Relaxed structures from a DFT study of interstitial H in amorphous Ga-Zn oxide (Ga:Zn = 1:5)

They can include metastable forms and reference structures, such as a clean host or a free molecule. Learned potentials proposed many of the starting structures, and made any amorphous part.

A periodic cell (Ga12HO78Zn60, charge +1), relaxed in HSE06:
151
Lattice="12.4306 0 0 0 12.4306 0 0 0 12.4306" pbc="T T T"
O 6.304 6.422 0.095
O 4.775 3.159 0.237
Zn 5.003 5.119 0.687
Ga 7.656 7.491 0.696
Zn 5.893 1.684 0.848
O 9.186 6.52 0.781
O 5.564 10.345 0.843
Zn 0.388 1.531 0.928
Zn 3.179 2.339 0.931
Ga 4.028 11.313 0.915
Zn 10.095 2.965 1.094
Zn 0.452 7.13 1.072
O 0.847 9.059 1.13
Zn 10.119 11.99 1.313
O 4.253 0.643 1.463
O 9.99 9.968 1.537
O 11.906 0.094 1.853
O 1.648 2.676 2.014
O 3.832 7.846 1.961
O 11.206 4.192 2.245
Zn 10.338 5.991 2.227
Zn 5.408 8.93 2.225
Zn 11.688 9.419 2.208
O 7.322 8.433 2.264
O 8.436 12.035 2.311
Zn 2.271 8.964 2.447
Zn 0.704 4.315 2.452
O 4.64 4.959 2.521
O 1.661 6.003 2.483
O 3.203 10.72 2.494
O 11.608 7.409 2.604
O 6.309 1.878 2.806
O 9.046 2.618 2.761
Zn 8.417 10.141 2.753
Ga 3.492 6.338 2.911
H 3.935 10.359 3.053
Ga 8.02 1.137 3.164
Zn 4.814 0.69 3.269
Zn 5.569 3.598 3.496
Ga 12.265 12.378 3.637
O 9.105 6.015 3.759
Zn 2.049 2.317 3.935
Zn 8.611 4.135 3.906
Zn 0.472 6.928 3.937
Zn 7.985 7.546 3.873
O 12.016 10.515 3.928
Zn 11.105 2.914 4.001
O 5.082 9.649 4.064
O 1.483 0.518 4.222
O 1.75 8.324 4.287
O 10.97 1.002 4.424
O 0.597 3.586 4.399
O 3.886 2.991 4.502
O 8.777 9.266 4.622
O 3.976 6.531 4.709
O 7.973 0.54 4.943
O 6.915 4.019 4.855
Zn 10.521 9.751 4.876
O 4.979 0.149 5.039
Zn 5.162 8.127 5.236
Zn 4.117 10.828 5.156
O 10.107 3.967 5.352
Zn 10.228 5.907 5.366
Zn 0.933 9.71 5.366
Zn 3.929 4.712 5.481
O 6.901 7.3 5.5
O 12.206 6.168 5.618
Zn 9.751 0.621 5.812
Zn 4.48 1.958 6.015
Ga 0.668 4.519 5.957
Zn 2.571 7.233 5.962
O 2.452 10.793 6
Zn 1.687 0.168 6.125
Ga 6.586 0.207 6.053
Zn 6.6 5.525 6.099
O 2.295 5.213 6.407
O 11.624 9.478 6.425
Zn 7.77 3.099 6.476
Zn 8.308 8.241 6.532
O 2.909 1.484 6.939
O 6.231 1.874 6.899
O 9.811 7.052 6.882
O 12.422 0.092 7.026
O 4.399 8.405 7.016
O 9.275 2.024 7.051
Zn 11.777 7.647 7.097
Zn 10.552 3.445 7.226
O 4.957 4.831 7.224
O 1.538 8.286 7.2
O 6.382 11.377 7.309
O 0.138 3.491 7.404
Zn 11.338 11.075 7.417
O 7.867 4.832 7.486
Zn 2.944 9.655 7.516
O 9.522 11.648 7.607
Zn 0.086 1.565 8.196
Zn 3.239 4.877 8.179
Zn 9.421 5.764 8.347
O 7.624 8.835 8.269
Zn 7.945 10.736 8.286
Zn 5.639 8.228 8.417
Zn 9.53 0.939 8.623
Ga 3.268 1.471 8.691
Zn 6.363 4.986 8.714
Zn 6.328 1.877 8.871
Zn 0.081 4.937 8.928
O 12.003 6.957 8.917
O 10.563 4.336 8.966
Zn 1.468 7.662 9.025
O 3.537 10.709 8.974
Zn 5.29 11.513 8.951
O 1.97 5.802 9.207
O 4.788 0.879 9.416
O 1.607 1.118 9.439
O 3.182 3.226 9.511
O 6.3 6.733 9.498
O 11.113 1.452 9.559
O 8 1.261 9.711
Zn 7.933 7.838 9.948
O 6.29 3.54 9.99
O 9.49 6.667 10.178
O 6.909 11.13 10.194
Ga 1.651 2.66 10.528
O 4.923 8.796 10.519
Ga 3.338 9.739 10.523
Zn 10.945 3.146 10.644
Ga 11.286 7.27 10.581
O 1.828 8.754 10.55
O 0.44 3.942 10.655
Zn 4.546 3.747 10.823
Zn 7.754 2.803 11.072
Zn 1.804 5.693 11.139
Zn 5.065 6.917 11.06
O 11.111 8.955 11.139
Zn 1.821 12.304 11.061
Ga 7.886 12.425 11.099
Zn 11.173 0.27 11.15
O 0.168 11.496 11.282
O 3.748 5.511 11.523
Zn 9.152 5.499 11.647
Zn 6.263 9.852 11.559
O 7.901 8.74 11.728
Zn 0.443 9.663 11.685
O 9.489 11.734 11.711
O 9.291 3.673 11.775
O 0.099 6.456 11.763
O 3.183 11.114 11.762
O 1.954 1.635 12.01
Zn 9.636 9.729 12.04
O 7.364 1.286 12.266
O 11.226 1.929 12.327

A periodic cell (Ga12HO78Zn60, charge +1), relaxed in r2SCAN:
151
Lattice="12.4306 0 0 0 12.4306 0 0 0 12.4306" pbc="T T T"
O 6.302 6.38 0.096
O 4.789 3.167 0.238
Zn 4.99 5.104 0.715
Ga 7.619 7.472 0.723
Zn 5.885 1.648 0.82
O 9.171 6.523 0.822
Zn 0.394 1.563 0.919
Zn 3.179 2.386 0.944
O 5.615 10.406 0.904
Ga 4 11.299 1.021
Zn 10.093 2.945 1.103
Zn 0.503 7.133 1.111
O 0.866 9.066 1.153
Zn 10.17 12.044 1.244
O 4.233 0.687 1.437
O 10.016 10.008 1.459
O 11.909 0.154 1.869
O 1.636 2.715 2.01
O 3.851 7.896 1.988
O 11.179 4.207 2.247
Zn 11.68 9.423 2.193
O 8.435 12.1 2.158
Zn 10.331 6.011 2.264
O 7.306 8.452 2.266
Zn 5.334 9.089 2.383
Zn 8.271 10.202 2.365
Zn 0.679 4.345 2.463
O 1.665 6.018 2.505
Zn 2.319 9.082 2.474
O 4.631 4.985 2.552
O 11.597 7.431 2.629
O 3.26 10.768 2.609
O 6.299 1.886 2.792
O 9.063 2.61 2.801
Ga 3.505 6.396 2.944
Ga 7.995 1.125 3.139
Zn 4.755 0.719 3.248
Zn 5.554 3.592 3.48
Ga 12.266 12.395 3.651
O 9.071 6.083 3.802
Zn 2.037 2.328 3.925
Zn 8.606 4.162 3.907
Zn 7.874 7.574 3.896
O 11.996 10.525 3.91
Zn 11.069 2.882 4.006
Zn 0.477 6.949 3.955
O 1.486 0.531 4.222
O 5.433 9.635 4.246
O 1.77 8.324 4.292
O 0.558 3.575 4.393
O 8.688 9.529 4.4
O 10.948 0.972 4.477
O 3.86 2.999 4.484
Zn 3.895 10.773 4.5
O 6.906 4.013 4.844
O 4.013 6.559 4.753
O 7.916 0.369 4.876
Zn 10.471 9.896 4.871
H 7.998 10.009 4.886
O 4.871 0.128 4.998
O 10.092 3.969 5.349
Zn 10.228 5.906 5.38
Zn 5.175 8.181 5.401
Zn 0.901 9.685 5.374
Zn 3.897 4.71 5.45
O 12.192 6.172 5.625
O 6.949 7.293 5.588
Zn 9.657 0.551 5.793
O 2.505 10.727 5.842
Ga 6.475 0.119 5.983
Zn 4.45 1.941 5.988
Ga 0.657 4.513 5.951
Zn 2.576 7.241 5.993
Zn 1.788 0.097 6.097
Zn 6.508 5.485 6.082
O 2.283 5.221 6.405
O 11.534 9.447 6.381
Zn 7.737 3.089 6.471
O 6.217 1.824 6.84
O 2.881 1.496 6.939
O 9.24 1.999 7.01
O 9.847 6.968 6.97
Zn 8.179 7.825 6.96
O 0.117 0.004 7.058
Zn 11.806 7.64 7.112
O 4.343 8.257 7.142
Zn 10.558 3.391 7.201
O 4.945 4.782 7.209
O 1.493 8.327 7.184
O 6.421 11.336 7.308
O 0.14 3.466 7.398
Zn 3.013 9.702 7.402
Zn 11.358 11.076 7.382
O 7.841 4.843 7.485
O 9.523 11.621 7.553
Zn 0.133 1.531 8.165
Zn 3.246 4.881 8.179
Zn 7.964 10.714 8.304
Zn 9.417 5.653 8.424
O 7.559 8.822 8.435
Zn 9.536 0.924 8.594
Zn 5.539 8.249 8.595
Ga 3.275 1.457 8.69
Zn 6.329 4.972 8.719
Zn 6.334 1.851 8.814
Zn 0.093 4.918 8.916
O 12.022 6.92 8.928
O 3.56 10.671 8.948
Zn 5.306 11.489 8.927
O 10.57 4.247 8.974
Zn 1.495 7.682 9.011
O 1.986 5.812 9.209
O 4.803 0.855 9.397
O 1.619 1.095 9.463
O 11.134 1.412 9.517
O 3.188 3.225 9.501
O 6.272 6.688 9.558
O 8.006 1.262 9.675
O 6.272 3.503 9.963
Zn 7.891 7.762 10.073
O 9.494 6.627 10.212
O 6.907 11.117 10.195
Ga 1.656 2.663 10.523
Ga 3.331 9.753 10.531
Zn 10.943 3.108 10.64
O 0.431 3.942 10.648
Ga 11.302 7.246 10.594
O 1.833 8.74 10.567
O 4.926 8.791 10.567
Zn 4.542 3.744 10.825
Zn 7.744 2.818 11.045
Ga 7.886 0.001 11.075
Zn 11.202 0.243 11.103
Zn 1.79 5.697 11.149
Zn 5.017 6.903 11.114
O 11.134 8.956 11.097
Zn 1.858 12.308 11.123
O 0.199 11.496 11.356
O 3.718 5.497 11.551
Zn 6.251 9.892 11.611
O 9.504 11.731 11.649
Zn 9.17 5.475 11.71
Zn 0.457 9.649 11.711
O 9.289 3.648 11.785
O 0.103 6.453 11.802
O 7.889 8.75 11.78
O 3.225 11.11 11.796
O 1.959 1.657 12.023
Zn 9.652 9.733 11.97
O 7.37 1.302 12.24
O 11.213 1.907 12.31

A periodic cell (Ga12HO78Zn60, charge +1), relaxed in HSE06:
151
Lattice="12.4306 0 0 0 12.4306 0 0 0 12.4306" pbc="T T T"
O 6.302 6.379 0.108
O 4.778 3.168 0.242
Zn 4.976 5.106 0.72
Ga 7.612 7.474 0.73
Zn 5.886 1.663 0.816
O 9.149 6.512 0.831
Zn 0.39 1.552 0.921
Zn 3.176 2.353 0.941
O 5.61 10.402 0.902
Ga 4.003 11.294 1.013
Zn 10.093 2.965 1.094
Zn 0.505 7.144 1.105
O 0.865 9.073 1.144
Zn 10.162 12.037 1.251
O 4.245 0.675 1.43
O 10.015 10.006 1.458
O 11.905 0.145 1.874
O 1.636 2.707 2.009
O 3.844 7.892 1.993
O 11.181 4.213 2.243
Zn 11.687 9.431 2.19
O 8.434 12.1 2.176
Zn 10.329 6.021 2.262
O 7.303 8.45 2.269
Zn 5.324 9.091 2.386
Zn 8.281 10.197 2.372
Zn 0.685 4.337 2.459
O 1.665 6.015 2.5
Zn 2.319 9.085 2.468
O 4.634 4.996 2.558
O 11.599 7.435 2.617
O 3.27 10.768 2.603
O 6.307 1.891 2.785
O 9.06 2.616 2.795
Ga 3.5 6.398 2.948
Ga 8.001 1.133 3.138
Zn 4.795 0.702 3.233
Zn 5.55 3.594 3.485
Ga 12.263 12.392 3.652
O 9.077 6.086 3.803
Zn 2.03 2.328 3.925
Zn 8.611 4.167 3.908
Zn 0.477 6.95 3.94
Zn 7.873 7.57 3.895
O 11.993 10.526 3.913
Zn 11.074 2.89 4.004
O 1.474 0.534 4.228
O 5.421 9.624 4.249
O 1.763 8.324 4.29
O 0.562 3.583 4.392
O 8.7 9.526 4.412
O 10.952 0.976 4.472
O 3.861 3.004 4.49
Zn 3.894 10.771 4.5
O 6.91 4.017 4.841
O 4.002 6.556 4.752
O 7.915 0.39 4.877
Zn 10.486 9.884 4.882
H 8.016 10.011 4.89
O 4.891 0.124 4.987
O 10.093 3.969 5.348
Zn 10.229 5.902 5.381
Zn 5.176 8.17 5.405
Zn 0.908 9.679 5.385
Zn 3.887 4.713 5.46
O 12.194 6.173 5.617
O 6.952 7.288 5.587
Zn 9.656 0.578 5.787
O 2.507 10.73 5.845
Ga 0.651 4.517 5.947
Ga 6.482 0.127 5.987
Zn 4.444 1.916 5.972
Zn 2.569 7.24 5.992
Zn 1.776 0.094 6.101
Zn 6.516 5.48 6.085
O 2.272 5.22 6.407
O 11.537 9.45 6.395
Zn 7.73 3.092 6.474
O 6.213 1.825 6.842
O 2.887 1.487 6.942
O 9.239 2.007 7.015
O 9.843 6.965 6.967
Zn 8.179 7.828 6.954
Zn 11.802 7.636 7.109
O 4.348 8.258 7.146
O 0.108 12.427 7.065
Zn 10.56 3.394 7.202
O 4.941 4.798 7.211
O 1.498 8.334 7.185
O 6.429 11.352 7.313
O 0.137 3.469 7.389
Zn 3.023 9.703 7.399
Zn 11.359 11.064 7.419
O 7.841 4.845 7.49
O 9.528 11.616 7.564
Zn 0.132 1.52 8.171
Zn 3.231 4.872 8.175
Zn 7.961 10.714 8.307
Zn 9.424 5.659 8.429
O 7.566 8.82 8.432
Zn 9.529 0.923 8.589
Zn 5.54 8.247 8.604
Ga 3.273 1.466 8.688
Zn 6.328 4.974 8.718
Zn 6.33 1.851 8.82
Zn 0.091 4.915 8.919
O 12.015 6.923 8.926
Zn 5.308 11.5 8.93
O 10.575 4.253 8.969
Zn 1.485 7.68 9.006
O 3.576 10.658 8.951
O 1.98 5.813 9.207
O 4.795 0.862 9.392
O 1.625 1.101 9.46
O 11.128 1.415 9.514
O 3.185 3.224 9.506
O 6.277 6.687 9.563
O 8.002 1.253 9.674
O 6.273 3.506 9.962
Zn 7.894 7.766 10.075
O 9.497 6.628 10.219
O 6.906 11.12 10.206
Ga 1.658 2.657 10.524
Ga 3.334 9.75 10.531
Zn 10.948 3.107 10.638
O 0.44 3.935 10.647
Ga 11.303 7.249 10.59
O 1.835 8.748 10.552
O 4.922 8.785 10.573
Zn 4.546 3.741 10.829
Zn 7.749 2.807 11.039
Ga 7.886 0.001 11.076
Zn 11.199 0.249 11.103
Zn 1.789 5.694 11.139
Zn 5.028 6.899 11.122
O 11.13 8.956 11.085
Zn 1.858 12.303 11.118
O 0.197 11.499 11.334
O 3.721 5.495 11.548
Zn 6.25 9.884 11.611
O 9.501 11.734 11.648
Zn 9.16 5.48 11.715
Zn 0.456 9.652 11.694
O 9.288 3.653 11.772
O 0.102 6.459 11.796
O 7.889 8.745 11.786
O 3.224 11.102 11.795
O 1.953 1.651 12.018
Zn 9.655 9.735 11.969
O 7.362 1.297 12.231
O 11.212 1.907 12.315

A periodic cell (Ga12HO78Zn60, charge -1), relaxed in r2SCAN:
151
Lattice="12.4306 0 0 0 12.4306 0 0 0 12.4306" pbc="T T T"
O 6.328 6.363 0.069
O 4.736 3.159 0.203
Zn 4.996 5.102 0.683
Ga 7.617 7.495 0.729
Zn 5.821 1.634 0.773
O 9.176 6.542 0.783
Zn 0.368 1.531 0.923
Zn 3.144 2.349 0.923
O 5.514 10.375 0.876
Ga 3.911 11.267 0.996
Zn 10.076 2.934 1.074
Zn 0.474 7.164 1.083
O 0.821 9.092 1.168
O 4.186 0.654 1.404
Zn 10.129 11.956 1.353
O 9.98 9.94 1.563
O 11.965 0.006 1.763
O 1.611 2.698 1.994
O 3.84 7.904 1.959
O 11.202 4.196 2.214
Zn 10.327 5.998 2.224
O 7.303 8.435 2.283
Zn 11.664 9.413 2.343
O 8.442 12.016 2.345
Zn 0.709 4.367 2.408
Zn 5.368 9.072 2.364
O 4.625 4.974 2.512
O 1.672 6.034 2.457
Zn 2.3 9.071 2.472
O 8.928 2.656 2.628
O 11.61 7.387 2.599
O 3.154 10.804 2.594
O 6.213 1.871 2.724
Ga 3.504 6.393 2.903
Zn 8.471 10.109 2.867
Ga 7.934 1.164 3.078
Zn 4.743 0.643 3.221
Zn 5.539 3.583 3.463
Ga 12.303 12.386 3.579
O 9.08 5.992 3.745
Zn 8.594 4.113 3.85
Zn 2.05 2.358 3.928
Zn 7.967 7.544 3.894
Zn 11.162 3.001 3.955
Zn 0.46 6.936 3.953
O 11.97 10.563 3.964
O 1.514 0.555 4.195
O 11.024 1.128 4.229
O 5.321 9.617 4.209
O 1.734 8.33 4.283
O 0.636 3.671 4.373
O 3.865 3.028 4.496
Zn 3.818 10.75 4.483
O 3.988 6.551 4.705
O 8.835 9.191 4.665
O 6.911 3.938 4.821
O 7.859 0.782 4.907
O 4.902 0.096 4.99
Zn 10.278 10.407 5.187
O 10.08 3.948 5.322
Zn 5.227 8.117 5.326
Zn 10.185 5.9 5.368
Zn 0.808 9.689 5.353
Zn 9.794 0.381 5.521
Zn 3.952 4.74 5.476
O 12.167 6.175 5.626
O 6.94 7.212 5.559
O 2.448 10.732 5.831
Ga 6.52 0.115 5.979
Zn 4.483 1.927 5.952
Ga 0.684 4.56 5.96
Zn 2.588 7.271 5.955
Zn 1.774 0.115 6.077
Zn 6.688 5.419 6.092
Zn 7.829 2.855 6.322
O 2.31 5.252 6.413
Zn 8.356 8.293 6.494
O 11.557 9.47 6.474
O 2.908 1.499 6.91
O 6.2 1.804 6.885
O 9.399 1.803 6.915
O 9.763 6.986 6.922
O 0.137 0.064 7.085
Zn 11.699 7.653 7.097
O 4.352 8.267 7.068
Zn 10.543 3.35 7.161
O 4.96 4.801 7.227
O 1.526 8.324 7.178
H 9.439 11.425 7.247
O 0.148 3.489 7.38
Zn 3.01 9.691 7.364
O 6.498 11.398 7.374
O 7.892 4.616 7.465
Zn 11.534 11.047 7.516
Zn 0.108 1.588 8.175
Zn 3.262 4.931 8.179
O 9.606 11.356 8.236
Zn 9.383 5.665 8.329
O 7.58 8.724 8.283
Zn 5.622 8.111 8.425
Zn 9.546 0.958 8.613
Zn 7.808 10.595 8.589
Ga 3.27 1.501 8.663
Zn 6.386 4.904 8.672
Zn 6.332 1.841 8.83
O 10.552 4.252 8.914
Zn 0.065 4.932 8.898
O 11.995 6.937 8.915
O 3.52 10.669 8.927
Zn 5.237 11.519 8.888
Zn 1.463 7.693 8.98
O 1.964 5.819 9.199
O 4.771 0.874 9.418
O 1.62 1.124 9.434
O 3.167 3.249 9.494
O 6.295 6.63 9.519
O 11.14 1.434 9.553
O 8.004 1.244 9.704
O 6.269 3.49 9.987
Zn 7.917 7.75 9.971
O 9.488 6.601 10.17
O 6.828 11.135 10.274
Ga 1.637 2.669 10.52
O 4.915 8.765 10.516
Ga 3.315 9.715 10.499
Zn 10.932 3.131 10.617
O 0.41 3.946 10.629
Ga 11.276 7.242 10.587
O 1.808 8.711 10.57
Zn 4.528 3.766 10.797
Zn 1.818 12.29 11.043
Zn 11.17 0.233 11.146
Zn 7.738 2.8 11.063
Zn 1.797 5.745 11.133
Zn 5.055 6.897 11.068
O 0.161 11.444 11.141
Ga 7.888 12.418 11.119
O 11.09 8.922 11.174
O 3.725 5.518 11.525
Zn 6.201 9.832 11.628
O 9.286 3.66 11.747
Zn 9.107 5.487 11.679
O 7.863 8.721 11.721
Zn 0.425 9.654 11.731
O 9.484 11.708 11.73
O 0.098 6.448 11.783
O 3.159 11.083 11.758
O 1.92 1.625 12
Zn 9.612 9.688 12.083
O 7.368 1.29 12.28
O 11.209 1.912 12.305

A periodic cell (Ga12HO78Zn60, charge -1), relaxed in HSE06:
151
Lattice="12.4306 0 0 0 12.4306 0 0 0 12.4306" pbc="T T T"
O 6.324 6.362 0.079
O 4.729 3.16 0.212
Zn 4.979 5.107 0.689
Ga 7.612 7.491 0.731
Zn 5.827 1.649 0.775
O 9.159 6.529 0.785
Zn 0.365 1.526 0.925
Zn 3.145 2.316 0.923
O 5.514 10.368 0.873
Ga 3.92 11.262 0.989
Zn 10.077 2.954 1.066
Zn 0.476 7.174 1.077
O 0.82 9.097 1.163
O 4.204 0.642 1.399
Zn 10.118 11.951 1.361
O 9.974 9.942 1.564
O 11.953 0.012 1.774
O 1.615 2.693 1.993
O 3.834 7.897 1.962
O 11.204 4.203 2.21
Zn 10.324 6.007 2.222
O 7.298 8.428 2.279
Zn 11.663 9.419 2.339
Zn 0.713 4.359 2.405
Zn 5.361 9.067 2.362
O 8.438 12.023 2.362
O 4.623 4.984 2.519
O 1.671 6.03 2.452
Zn 2.301 9.074 2.465
O 8.926 2.665 2.623
O 11.611 7.389 2.587
O 3.171 10.801 2.586
O 6.225 1.876 2.721
Ga 3.497 6.394 2.909
Zn 8.464 10.107 2.867
Ga 7.946 1.175 3.087
Zn 4.786 0.627 3.207
Zn 5.535 3.584 3.467
Ga 12.292 12.388 3.586
O 9.083 5.999 3.742
Zn 2.041 2.357 3.928
Zn 8.597 4.122 3.851
Zn 0.46 6.94 3.938
Zn 7.965 7.549 3.895
Zn 11.165 3.01 3.957
O 11.975 10.565 3.96
O 1.499 0.558 4.201
O 11.023 1.138 4.224
O 5.315 9.601 4.208
O 1.733 8.327 4.28
O 0.638 3.678 4.372
O 3.867 3.028 4.501
Zn 3.824 10.745 4.481
O 3.976 6.545 4.706
O 8.833 9.19 4.662
O 6.913 3.946 4.815
O 7.854 0.802 4.911
O 4.923 0.09 4.98
Zn 10.282 10.399 5.194
O 10.081 3.956 5.319
Zn 5.225 8.105 5.331
Zn 0.816 9.69 5.349
Zn 10.19 5.905 5.36
Zn 9.799 0.394 5.529
Zn 3.939 4.739 5.484
O 12.172 6.176 5.616
O 6.941 7.208 5.558
O 2.456 10.732 5.83
Zn 4.478 1.902 5.94
Ga 6.529 0.123 5.982
Ga 0.676 4.561 5.956
Zn 2.581 7.27 5.956
Zn 1.771 0.11 6.078
Zn 6.691 5.415 6.095
Zn 7.819 2.857 6.323
O 2.298 5.247 6.415
Zn 8.352 8.284 6.494
O 11.574 9.463 6.475
O 2.915 1.491 6.916
O 6.195 1.804 6.886
O 9.393 1.818 6.923
O 9.764 6.981 6.918
O 0.148 0.054 7.102
Zn 11.694 7.65 7.095
O 4.363 8.268 7.072
Zn 10.54 3.358 7.159
O 4.955 4.813 7.228
O 1.541 8.328 7.186
H 9.441 11.419 7.267
O 0.143 3.491 7.371
Zn 3.019 9.69 7.361
O 6.498 11.412 7.376
O 7.888 4.622 7.472
Zn 11.526 11.045 7.509
Zn 0.109 1.58 8.181
Zn 3.246 4.917 8.174
O 9.603 11.355 8.249
Zn 9.385 5.67 8.332
O 7.583 8.729 8.286
Zn 5.626 8.114 8.435
Zn 9.542 0.957 8.608
Zn 7.802 10.6 8.585
Ga 3.268 1.506 8.664
Zn 6.377 4.903 8.672
Zn 6.329 1.84 8.834
O 10.557 4.261 8.91
Zn 0.063 4.93 8.901
O 11.991 6.941 8.914
O 3.535 10.656 8.93
Zn 5.237 11.527 8.894
Zn 1.455 7.689 8.98
O 1.958 5.818 9.198
O 4.765 0.879 9.414
O 1.626 1.129 9.437
O 3.166 3.246 9.502
O 6.298 6.63 9.522
O 11.134 1.437 9.551
O 8.003 1.236 9.703
O 6.27 3.49 9.986
Zn 7.918 7.752 9.973
O 9.492 6.606 10.173
O 6.83 11.136 10.28
Ga 1.64 2.663 10.522
O 4.91 8.76 10.524
Ga 3.319 9.713 10.499
Zn 10.938 3.13 10.616
O 0.421 3.941 10.629
Ga 11.278 7.247 10.582
O 1.811 8.721 10.56
Zn 4.532 3.756 10.806
Zn 1.821 12.287 11.045
Zn 11.167 0.238 11.147
Zn 7.744 2.788 11.055
Zn 1.794 5.735 11.124
Zn 5.064 6.891 11.073
Ga 7.889 12.417 11.117
O 11.087 8.922 11.168
O 0.163 11.454 11.152
O 3.727 5.512 11.522
Zn 6.202 9.825 11.625
O 9.285 3.665 11.734
Zn 9.103 5.49 11.676
O 7.864 8.715 11.727
Zn 0.425 9.656 11.718
O 9.479 11.713 11.731
O 0.095 6.454 11.777
O 3.164 11.078 11.757
O 1.917 1.623 11.998
Zn 9.614 9.69 12.084
O 7.358 1.285 12.267
O 11.21 1.917 12.308

A periodic cell (Ga12HO78Zn60, charge -1), relaxed in r2SCAN:
151
Lattice="12.4306 0 0 0 12.4306 0 0 0 12.4306" pbc="T T T"
O 6.33 6.299 0.086
O 4.752 3.13 0.207
Zn 5.004 5.048 0.708
Zn 5.84 1.609 0.786
O 9.16 6.515 0.835
Ga 7.593 7.454 0.751
Zn 0.371 1.545 0.884
Zn 3.148 2.354 0.921
O 5.507 10.399 0.978
Zn 10.06 2.943 1.079
Zn 0.487 7.165 1.09
Ga 3.902 11.276 1.05
O 0.84 9.087 1.164
Zn 10.198 12.026 1.203
O 4.191 0.671 1.439
O 10.074 10.017 1.357
O 12.006 0.036 1.771
O 1.611 2.702 1.987
O 3.833 7.899 1.981
O 11.214 4.209 2.214
O 8.479 12.076 2.167
Zn 10.325 6.021 2.273
O 7.239 8.404 2.268
Zn 11.638 9.42 2.266
Zn 0.73 4.376 2.402
Zn 5.354 9.057 2.419
O 4.616 4.951 2.538
O 1.685 6.039 2.489
Zn 2.301 9.069 2.487
Zn 8.458 10.152 2.507
O 11.626 7.402 2.615
O 3.108 10.823 2.636
O 8.986 2.645 2.712
O 6.254 1.875 2.764
Ga 3.525 6.393 2.936
Ga 7.964 1.13 3.041
Zn 4.756 0.669 3.241
Zn 5.555 3.583 3.499
Ga 12.34 12.351 3.565
O 9.084 5.994 3.803
Zn 2.052 2.346 3.916
Zn 11.182 3.036 3.909
Zn 8.583 4.122 3.898
Zn 8.014 7.618 3.913
Zn 0.485 6.948 3.965
O 12.006 10.538 3.954
O 9.031 9.238 4.078
O 1.525 0.543 4.201
O 11.075 1.119 4.228
O 1.77 8.327 4.318
O 5.284 9.618 4.258
O 0.642 3.661 4.375
O 3.869 2.998 4.498
Zn 3.807 10.78 4.509
O 4.035 6.541 4.736
O 7.962 0.56 4.858
O 6.901 4.005 4.869
O 4.934 0.101 4.997
Zn 10.462 9.759 5.027
O 10.103 3.902 5.354
Zn 10.189 5.878 5.413
Zn 5.256 8.156 5.412
Zn 0.894 9.713 5.376
Zn 9.772 0.979 5.501
Zn 3.942 4.712 5.473
O 12.173 6.172 5.629
O 7.018 7.311 5.607
O 2.471 10.769 5.901
Ga 6.555 0.129 5.974
Zn 4.443 1.878 5.965
Ga 0.679 4.548 5.967
Zn 2.635 7.262 6
Zn 1.677 0.115 6.096
Zn 6.623 5.526 6.111
O 2.31 5.234 6.418
Zn 7.72 3.045 6.492
O 11.644 9.507 6.478
H 8.851 9.804 6.494
O 6.2 1.824 6.844
Zn 8.335 8.239 6.756
O 12.368 0.071 6.944
O 2.845 1.487 6.898
O 9.263 1.92 7.049
O 9.823 6.99 6.959
Zn 11.79 7.655 7.119
O 4.334 8.225 7.124
Zn 10.524 3.407 7.25
O 4.966 4.808 7.214
O 1.528 8.302 7.208
O 0.129 3.491 7.391
Zn 3.026 9.69 7.414
O 6.569 11.451 7.387
O 7.866 4.759 7.509
Zn 11.322 11.065 7.566
Zn 8.153 10.52 7.986
Zn 0.079 1.534 8.135
Zn 3.267 4.916 8.183
Zn 9.389 5.727 8.402
O 7.435 8.759 8.485
O 9.752 11.398 8.498
Ga 3.256 1.449 8.646
Zn 5.535 8.196 8.585
Zn 9.514 0.853 8.655
Zn 6.336 4.946 8.719
Zn 6.318 1.818 8.823
Zn 0.081 4.933 8.913
O 12.016 6.925 8.934
O 10.552 4.308 8.97
Zn 1.49 7.686 9.03
O 3.635 10.63 8.956
Zn 5.4 11.461 8.99
O 1.984 5.81 9.222
O 4.767 0.839 9.358
O 1.591 1.084 9.407
O 11.135 1.509 9.521
O 3.159 3.215 9.469
O 6.21 6.622 9.597
O 7.979 1.296 9.714
O 6.238 3.482 9.971
Zn 7.834 7.764 10.077
O 9.466 6.643 10.214
O 6.72 11.189 10.432
Ga 1.625 2.647 10.477
Ga 3.332 9.739 10.546
Zn 10.923 3.143 10.645
O 0.425 3.946 10.647
Ga 11.277 7.246 10.594
O 4.889 8.742 10.643
O 1.805 8.762 10.572
Zn 4.506 3.741 10.801
Zn 11.142 0.227 11.021
Ga 7.851 0.011 11.107
Zn 7.724 2.829 11.057
Zn 4.994 6.867 11.147
O 11.118 8.944 11.106
Zn 1.823 12.294 11.082
Zn 1.765 5.673 11.158
O 0.158 11.485 11.213
O 3.683 5.462 11.576
Zn 9.113 5.5 11.705
Zn 0.416 9.672 11.732
Zn 6.195 9.862 11.717
O 9.48 11.763 11.665
O 9.28 3.674 11.767
O 0.084 6.442 11.8
O 7.851 8.726 11.799
O 3.162 11.102 11.806
Zn 9.604 9.749 11.911
O 1.933 1.645 11.98
O 7.4 1.34 12.301
O 11.182 1.896 12.313
